Relaxed surfaces of Dy (P63/mmc)

Miller indices refer to the conventional cell with roughly a = 3.5 Å, c = 17.0 Å. A slab's termination, or an adsorbate's site, needn't be the most stable one. Unless it was free, the lattice is the bulk crystal's, which may come from another functional.

A (0001) slab (Dy6), relaxed in r2SCAN+rVV10 with the first 2 atoms held:
6
Lattice="3.535 0 0 -1.7675 3.0614 0 0 0 29.5779" pbc="T T F"
Dy 0 2.041 13.373
Dy 0 0 16.205
Dy 0 0 7.709
Dy 1.768 1.02 10.475
Dy 0 2.041 19.064
Dy 1.768 1.02 21.844

A (0001) slab (Dy6), relaxed in r2SCAN+rVV10:
6
Lattice="3.535 0 0 -1.7675 3.0614 0 0 0 29.5373" pbc="T T F"
Dy 1.768 1.02 7.727
Dy 0 0 10.487
Dy 1.768 1.02 13.337
Dy 0 2.041 16.2
Dy 0 0 19.05
Dy 0 2.041 21.81

A (10-13) slab (Dy30), relaxed in r2SCAN+rVV10:
30
Lattice="3.535 0 0 1.7675 19.3832 0 0 0 27.4717" pbc="T T F"
Dy 3.535 11.254 7.758
Dy 1.768 14.186 8.181
Dy 3.535 7.828 8.304
Dy 3.535 17.242 8.599
Dy 3.535 4.399 8.707
Dy 3.535 0.821 9.081
Dy 1.768 9.826 10.37
Dy 1.768 6.376 10.838
Dy 3.535 12.773 10.78
Dy 1.768 2.848 11.207
Dy 1.768 15.833 11.202
Dy 3.535 18.796 11.709
Dy 3.535 8.412 13.09
Dy 3.535 4.883 13.526
Dy 1.768 11.356 13.559
Dy 3.535 1.445 13.946
Dy 3.535 14.355 13.913
Dy 1.768 17.299 14.382
Dy 1.768 6.915 15.763
Dy 1.768 3.48 16.264
Dy 3.535 9.878 16.269
Dy 3.535 19.335 16.634
Dy 1.768 12.939 16.692
Dy 3.535 15.886 17.101
Dy 3.535 5.507 18.391
Dy 3.535 1.93 18.765
Dy 1.768 8.469 18.873
Dy 1.768 17.883 19.168
Dy 3.535 11.526 19.291
Dy 1.768 14.457 19.714

A (10-10) slab (Dy30), relaxed in r2SCAN+rVV10:
30
Lattice="3.535 0 0 0 17.0692 0 0 0 30.647" pbc="T T F"
Dy 0 4.267 7.822
Dy 1.768 1.439 8.718
Dy 1.768 7.096 8.718
Dy 0 10.044 9.719
Dy 0 15.56 9.719
Dy 1.768 4.267 10.731
Dy 1.768 12.802 10.937
Dy 0 1.401 11.68
Dy 0 7.134 11.68
Dy 1.768 9.985 12.723
Dy 1.768 15.619 12.723
Dy 0 4.267 13.765
Dy 0 12.802 13.872
Dy 1.768 1.42 14.782
Dy 1.768 7.115 14.782
Dy 0 9.955 15.865
Dy 0 15.649 15.865
Dy 1.768 4.267 16.775
Dy 1.768 12.802 16.882
Dy 0 1.451 17.924
Dy 0 7.084 17.924
Dy 1.768 9.935 18.967
Dy 1.768 15.668 18.967
Dy 0 4.267 19.71
Dy 0 12.802 19.916
Dy 1.768 1.51 20.928
Dy 1.768 7.025 20.928
Dy 0 9.974 21.929
Dy 0 15.63 21.929
Dy 1.768 12.802 22.825

A (10-12) slab (Dy30), relaxed in r2SCAN+rVV10 with the first 11 atoms held:
30
Lattice="3.535 0 0 0 18.1341 0 0 0 28.7876" pbc="T T F"
Dy 1.768 0.916 12.468
Dy 0 9.983 12.468
Dy 1.768 12.992 12.464
Dy 0 16.04 12.473
Dy 0 6.629 13.433
Dy 0 3.236 14.385
Dy 1.768 8.949 15.35
Dy 0 11.959 15.345
Dy 0 18.016 15.35
Dy 1.768 15.007 15.354
Dy 1.768 5.595 16.315
Dy 0 8.771 7.911
Dy 0 5.417 8.705
Dy 0 14.002 9.6
Dy 0 1.929 9.673
Dy 1.768 17.037 9.686
Dy 1.768 11.009 9.761
Dy 1.768 7.672 10.527
Dy 1.768 4.26 11.447
Dy 1.768 2.198 17.279
Dy 0 7.902 18.264
Dy 1.768 10.919 18.274
Dy 0 14.016 18.279
Dy 1.768 17.039 18.28
Dy 0 4.583 19.097
Dy 0 1.204 20.069
Dy 1.768 6.842 21.02
Dy 1.768 12.975 21.033
Dy 0 9.832 21.078
Dy 0 15.952 21.053

A (10-11) slab (Dy30), relaxed in r2SCAN+rVV10 with the first 14 atoms held:
30
Lattice="3.535 0 0 1.7675 17.3416 0 0 0 30.409" pbc="T T F"
Dy 3.535 6.267 12.188
Dy 1.768 12.06 12.19
Dy 3.535 3.119 13.697
Dy 1.768 8.913 13.699
Dy 1.768 0.152 14.201
Dy 1.768 14.487 14.699
Dy 1.768 5.726 15.201
Dy 3.535 11.52 15.203
Dy 1.768 2.579 16.71
Dy 3.535 8.373 16.712
Dy 1.768 16.953 17.215
Dy 3.535 13.947 17.712
Dy 3.535 5.186 18.214
Dy 1.768 10.98 18.217
Dy 3.535 4.187 7.836
Dy 1.768 1.243 8.224
Dy 1.768 15.503 8.748
Dy 1.768 6.814 9.213
Dy 3.535 12.533 9.214
Dy 1.768 3.65 10.699
Dy 3.535 9.465 10.818
Dy 3.535 0.664 11.148
Dy 3.535 14.979 11.642
Dy 3.535 2.056 19.548
Dy 1.768 7.856 19.738
Dy 3.535 16.469 20.198
Dy 1.768 13.447 20.639
Dy 3.535 10.437 21.139
Dy 1.768 4.544 21.209
Dy 3.535 7.177 22.487

A (10-15) slab (Dy30), relaxed in r2SCAN+rVV10:
30
Lattice="3.535 0 0 1.7675 22.9273 0 0 0 25.6144" pbc="T T F"
Dy 3.535 10.044 7.938
Dy 1.768 17.441 7.94
Dy 1.768 21.17 8.161
Dy 3.535 1.952 8.411
Dy 3.535 5.682 8.704
Dy 1.768 13.088 8.83
Dy 1.768 8.28 10.211
Dy 3.535 15.751 10.309
Dy 3.535 19.136 10.288
Dy 3.535 22.88 10.546
Dy 1.768 3.483 10.851
Dy 3.535 11.124 11.092
Dy 3.535 6.115 12.153
Dy 1.768 13.747 12.438
Dy 1.768 17.304 12.824
Dy 1.768 20.82 12.791
Dy 3.535 1.449 13.177
Dy 1.768 9.082 13.461
Dy 1.768 4.072 14.523
Dy 3.535 11.714 14.763
Dy 3.535 15.243 15.068
Dy 3.535 18.988 15.326
Dy 3.535 22.372 15.305
Dy 3.535 6.916 15.404
Dy 3.535 2.108 16.785
Dy 1.768 9.514 16.91
Dy 1.768 13.245 17.203
Dy 1.768 16.953 17.454
Dy 1.768 5.152 17.677
Dy 1.768 20.683 17.674

A (20-23) slab (Dy42), relaxed in r2SCAN+rVV10 with the first 15 atoms held:
42
Lattice="3.535 0 0 1.7675 35.3522 0 0 0 25.9299" pbc="T T F"
Dy 3.535 9.098 11.123
Dy 3.535 32.64 11.115
Dy 1.768 29.641 11.365
Dy 3.535 20.604 12.104
Dy 3.535 5.794 12.347
Dy 1.768 17.605 12.354
Dy 3.535 14.566 12.594
Dy 1.768 26.376 12.601
Dy 1.768 11.567 12.844
Dy 3.535 2.53 13.583
Dy 1.768 23.073 13.825
Dy 3.535 34.883 13.832
Dy 1.768 8.303 14.079
Dy 1.768 31.845 14.072
Dy 3.535 28.845 14.322
Dy 3.535 4.178 7.754
Dy 1.768 1.199 7.919
Dy 1.768 33.413 8.277
Dy 1.768 9.875 8.359
Dy 3.535 30.456 8.507
Dy 1.768 21.413 9.263
Dy 3.535 18.415 9.448
Dy 1.768 6.591 9.512
Dy 1.768 15.351 9.671
Dy 3.535 27.197 9.776
Dy 3.535 12.324 10.005
Dy 1.768 3.356 10.582
Dy 3.535 0.364 10.8
Dy 3.535 23.869 10.954
Dy 1.768 19.838 14.953
Dy 1.768 4.982 15.325
Dy 3.535 16.839 15.296
Dy 1.768 13.82 15.477
Dy 3.535 25.593 15.458
Dy 3.535 10.77 15.713
Dy 1.768 1.734 16.364
Dy 3.535 22.306 16.585
Dy 1.768 34.106 16.76
Dy 3.535 7.39 16.916
Dy 3.535 31.016 16.942
Dy 1.768 28.017 17.165
Dy 3.535 4.122 18.023

A (20-21) slab (Dy42), relaxed in r2SCAN+rVV10:
42
Lattice="3.535 0 0 1.7675 34.2754 0 0 0 26.7744" pbc="T T F"
Dy 3.535 4.169 7.701
Dy 1.768 1.27 8.407
Dy 1.768 6.946 8.797
Dy 1.768 26.965 9.046
Dy 1.768 32.541 9.231
Dy 3.535 21.404 9.344
Dy 3.535 9.84 10.044
Dy 1.768 18.434 10.01
Dy 3.535 29.671 10.245
Dy 1.768 3.958 10.581
Dy 3.535 15.416 10.723
Dy 1.768 24.014 10.787
Dy 3.535 1.008 11.372
Dy 1.768 12.521 11.567
Dy 3.535 6.738 11.743
Dy 3.535 26.76 11.922
Dy 3.535 32.366 12.24
Dy 1.768 21.014 12.25
Dy 1.768 9.499 12.989
Dy 3.535 18.079 13.03
Dy 1.768 29.482 13.174
Dy 3.535 3.7 13.6
Dy 1.768 15.103 13.745
Dy 3.535 23.683 13.785
Dy 1.768 0.815 14.534
Dy 3.535 12.167 14.524
Dy 1.768 6.422 14.852
Dy 1.768 26.443 15.032
Dy 3.535 20.661 15.207
Dy 1.768 32.174 15.402
Dy 3.535 9.167 15.988
Dy 1.768 17.766 16.051
Dy 3.535 29.224 16.193
Dy 1.768 3.51 16.529
Dy 1.768 23.342 16.73
Dy 3.535 14.748 16.765
Dy 1.768 11.778 17.431
Dy 3.535 0.641 17.543
Dy 3.535 6.217 17.728
Dy 3.535 26.235 17.977
Dy 3.535 31.912 18.368
Dy 1.768 29.013 19.074
